Relaxed structures: Cmce Ga(001) on P-3m1 MgI2(01-11)

7 cells of Ga(001) on 4 of MgI2(01-11), with [310] along [1-213]; the film is strained by +4.5% and +4.3% in the plane and −3.1% along its normal. The learned potential PET-MAD placed the film on the substrate, for up to three pairs of terminations. DFT then relaxed up to 6 Å on each side of the interface, with the rest of the substrate held and the rest of the film rigid, and the same atoms of each slab alone.

The interface (Ga84I48Mg24), relaxed in r2SCAN+rVV10:
156
Lattice="-2.0777 7.7549 0 -14.5436 -7.7549 0 0 0 44.8" pbc="T T F"
I -12.47 -5.259 7.12
I -10.393 2.496 7.12
I -6.237 2.496 7.12
I -2.082 2.496 7.12
Mg -14.549 -6.951 7.931
Mg -12.471 0.804 7.931
Mg -8.316 0.804 7.931
Mg -4.161 0.804 7.931
I -14.545 -1.343 8.015
I -10.389 -1.343 8.015
I -6.234 -1.343 8.015
I -4.156 6.412 8.015
I -14.541 -6.76 10.751
I -12.464 0.995 10.751
I -8.308 0.995 10.751
I -4.153 0.995 10.751
Mg -14.544 -1.073 10.913
Mg -10.388 -1.073 10.913
Mg -6.233 -1.073 10.913
Mg -2.078 -1.073 10.913
I -12.464 -3.089 11.195
I -8.309 -3.089 11.195
I -6.231 4.665 11.195
I -2.076 4.665 11.195
I -14.544 -0.713 13.813
I -10.388 -0.713 13.813
I -6.233 -0.713 13.813
I -2.078 -0.713 13.813
Mg -12.466 -2.745 14.103
Mg -8.311 -2.745 14.103
Mg -6.233 5.01 14.103
Mg -2.078 5.01 14.103
I -14.544 -4.777 14.393
I -10.388 -4.777 14.393
I -8.311 2.978 14.393
I -4.155 2.978 14.393
I -12.466 -2.383 17.001
I -8.311 -2.383 17.001
I -6.233 5.372 17.001
I -2.078 5.372 17.001
Mg -14.544 -4.415 17.291
Mg -10.388 -4.415 17.291
Mg -8.311 3.34 17.291
Mg -4.155 3.34 17.291
I -12.466 -6.447 17.581
I -10.388 1.308 17.581
I -6.233 1.308 17.581
I -2.078 1.308 17.581
I -10.384 -4.065 20.186
I -14.565 -4.026 20.206
I -8.309 3.689 20.2
I -4.176 3.712 20.21
Mg -12.505 -6.057 20.461
Mg -6.23 1.65 20.474
Mg -10.376 1.664 20.456
Mg -2.106 1.68 20.477
I -12.504 -0.361 20.608
I -8.316 -0.383 20.671
I -4.161 -0.338 20.82
I -2.109 7.461 20.851
I -12.404 -5.705 23.398
Mg -12.474 -0.141 23.402
I -10.382 1.897 23.407
I -6.317 1.944 23.43
I -2.144 2.114 23.43
Mg -8.378 -0.262 23.549
I -10.5 -2.113 23.783
Mg -4.26 -0.065 23.814
Mg -0.048 0.139 23.839
I -6.282 -2.108 23.878
I -14.623 -1.868 24.029
I -4.179 5.857 24.029
Ga -12.522 -4.364 26.721
Ga -2.503 2.357 26.729
Ga -14.411 -6.164 26.816
Ga -9.906 -5.053 26.847
Ga -8.132 -3.12 26.828
Ga -4.326 0.528 26.805
Ga -6.958 1.378 26.849
Ga -7.523 3.838 26.817
Ga -8.65 -0.584 26.856
Ga -11.268 0.273 26.933
Ga -5.765 5.748 26.888
Ga -12.679 -1.879 26.984
Ga -15.813 -0.879 26.978
Ga -2.748 4.816 26.973
Ga -15.235 -4.528 28.736
Ga -13.925 -0.269 28.691
Ga -3.906 6.439 28.696
Ga -10.72 -3.458 28.778
Ga -6.26 -2.353 28.759
Ga -5.088 2.099 28.768
Ga -9.446 0.955 28.85
Ga -8.94 -1.693 29.291
Ga -4.545 -0.539 29.276
Ga -0.156 0.549 29.298
Ga -12.293 1.606 29.312
Ga -7.756 2.763 29.319
Ga -13.411 -2.87 29.352
Ga -3.35 3.814 29.363
Ga -7.519 -3.487 30.826
Ga -15.249 -1.235 30.803
Ga -5.153 5.392 30.81
Ga -11.986 -4.583 30.868
Ga -10.801 -0.136 30.853
Ga -6.336 0.965 30.854
Ga -1.884 2.064 30.862
Ga -13.684 -6.29 31.551
Ga -12.497 -1.858 31.551
Ga -8.045 -0.75 31.551
Ga -3.593 0.357 31.551
Ga -11.31 2.573 31.551
Ga -6.858 3.681 31.551
Ga -2.406 4.789 31.551
Ga -15.316 -4.625 33.005
Ga -10.864 -3.517 33.005
Ga -6.412 -2.409 33.005
Ga -14.129 -0.194 33.005
Ga -9.677 0.914 33.005
Ga -5.224 2.022 33.005
Ga -4.037 6.453 33.005
Ga -13.522 -2.985 33.663
Ga -9.069 -1.877 33.663
Ga -4.617 -0.77 33.663
Ga -0.165 0.338 33.663
Ga -12.334 1.446 33.663
Ga -7.882 2.554 33.663
Ga -3.43 3.662 33.663
Ga -11.863 -4.463 35.261
Ga -7.411 -3.355 35.261
Ga -15.128 -1.14 35.261
Ga -10.675 -0.032 35.261
Ga -6.223 1.076 35.261
Ga -1.771 2.184 35.261
Ga -5.036 5.508 35.261
Ga -13.717 -6.123 35.761
Ga -12.53 -1.692 35.761
Ga -8.078 -0.584 35.761
Ga -3.626 0.524 35.761
Ga -11.343 2.739 35.761
Ga -6.89 3.847 35.761
Ga -2.438 4.955 35.761
Ga -15.184 -5.194 37.738
Ga -10.732 -4.087 37.738
Ga -13.204 -3.529 37.657
Ga -6.28 -2.979 37.738
Ga -8.752 -2.421 37.657
Ga -4.3 -1.313 37.657
Ga -13.997 -0.763 37.738
Ga -16.469 -0.205 37.657
Ga -9.545 0.345 37.738
Ga -12.017 0.903 37.657
Ga -5.093 1.453 37.738
Ga -7.565 2.011 37.657
Ga -3.112 3.119 37.657
Ga -3.905 5.884 37.738

The strained slab of Cmce Ga(001) alone (Ga84), relaxed in r2SCAN+rVV10:
84
Lattice="-2.0777 7.7549 0 -14.5436 -7.7549 0 0 0 24" pbc="T T F"
Ga -13.636 -6.761 6.563
Ga -11.649 -5.067 6.613
Ga -12.449 -2.329 6.563
Ga -14.914 -1.744 6.612
Ga -7.997 -1.221 6.563
Ga -10.462 -0.635 6.612
Ga -3.545 -0.113 6.563
Ga -6.01 0.472 6.612
Ga -1.557 1.58 6.612
Ga -11.261 2.102 6.563
Ga -6.809 3.21 6.563
Ga -9.275 3.795 6.612
Ga -2.357 4.317 6.563
Ga -4.822 4.903 6.613
Ga -15.392 -4.368 8.506
Ga -10.941 -3.259 8.505
Ga -6.488 -2.152 8.505
Ga -2.036 -1.044 8.506
Ga -14.205 0.063 8.505
Ga -9.752 1.171 8.506
Ga -5.3 2.279 8.505
Ga -13.54 -2.727 9.027
Ga -9.088 -1.62 9.027
Ga -4.636 -0.512 9.027
Ga -0.183 0.596 9.027
Ga -12.352 1.703 9.027
Ga -7.9 2.812 9.027
Ga -3.448 3.919 9.027
Ga -11.986 -4.612 10.565
Ga -7.534 -3.504 10.565
Ga -15.251 -1.288 10.565
Ga -10.799 -0.181 10.565
Ga -6.347 0.927 10.565
Ga -1.895 2.035 10.565
Ga -5.159 5.358 10.565
Ga -13.767 -6.243 11.269
Ga -12.58 -1.811 11.269
Ga -8.128 -0.703 11.269
Ga -3.676 0.405 11.269
Ga -11.393 2.62 11.269
Ga -6.941 3.728 11.269
Ga -2.489 4.836 11.269
Ga -10.947 -3.47 12.723
Ga -6.495 -2.362 12.723
Ga -14.212 -0.147 12.723
Ga -9.759 0.961 12.723
Ga -5.307 2.069 12.723
Ga -0.855 3.177 12.723
Ga -4.12 6.5 12.723
Ga -13.605 -2.938 13.382
Ga -9.152 -1.83 13.382
Ga -4.7 -0.723 13.382
Ga -0.248 0.385 13.382
Ga -12.417 1.493 13.382
Ga -7.965 2.601 13.382
Ga -3.513 3.709 13.382
Ga -11.946 -4.416 14.98
Ga -7.494 -3.308 14.98
Ga -15.211 -1.093 14.98
Ga -10.758 0.015 14.98
Ga -6.306 1.123 14.98
Ga -1.854 2.231 14.98
Ga -5.119 5.555 14.98
Ga -13.8 -6.076 15.48
Ga -9.348 -4.968 15.48
Ga -12.613 -1.645 15.48
Ga -8.161 -0.537 15.48
Ga -3.708 0.571 15.48
Ga -6.973 3.894 15.48
Ga -2.521 5.002 15.48
Ga -13.287 -3.481 17.375
Ga -8.835 -2.374 17.375
Ga -4.383 -1.266 17.375
Ga -16.552 -0.158 17.375
Ga -12.1 0.95 17.375
Ga -7.647 2.058 17.375
Ga -3.195 3.166 17.375
Ga -10.815 -4.04 17.457
Ga -6.363 -2.932 17.457
Ga -14.08 -0.716 17.457
Ga -9.628 0.392 17.457
Ga -5.176 1.5 17.457
Ga -0.724 2.608 17.457
Ga -3.988 5.931 17.457
